Relaxed surfaces of TlRh2O4 (Pmmn)

Miller indices refer to the conventional cell with roughly a = 6.2 Å, b = 12.6 Å, c = 5.3 Å. A slab's termination, or an adsorbate's site, needn't be the most stable one. Unless it was free, the lattice is the bulk crystal's, which may come from another functional.

A (010) slab with Cl added as an adsorbate (ClO16Rh8Tl4), relaxed in r2SCAN with the first 19 atoms held:
29
Lattice="5.3073 0 0 0 6.1323 0 0 0 27.1911" pbc="T T F"
Tl 3.563 4.599 6.29
O 1.798 4.599 8.129
O 4.416 0.001 8.15
O 4.416 3.065 8.15
O 1.755 1.533 8.257
Rh 2.654 0 9.148
Rh 2.654 3.066 9.148
Rh 0.01 4.599 9.114
Rh 5.298 1.533 9.181
O 3.52 1.533 10.135
O 0.885 3.076 10.134
O 3.55 4.599 10.099
O 0.885 6.122 10.134
Tl 1.965 1.533 12.346
Tl 5.065 4.599 12.346
O 3.52 1.533 14.556
O 0.885 3.076 14.558
O 3.55 4.599 14.592
O 0.885 6.122 14.558
Rh 5.304 1.522 15.537
Rh 2.652 0.001 15.551
Rh 2.647 3.07 15.574
Rh 0.013 4.602 15.577
O 4.429 3.052 16.417
O 4.432 0.005 16.529
O 1.751 1.509 16.483
O 1.776 4.631 16.533
Tl 0.65 5.927 18.808
Cl 0.278 3.284 19.329
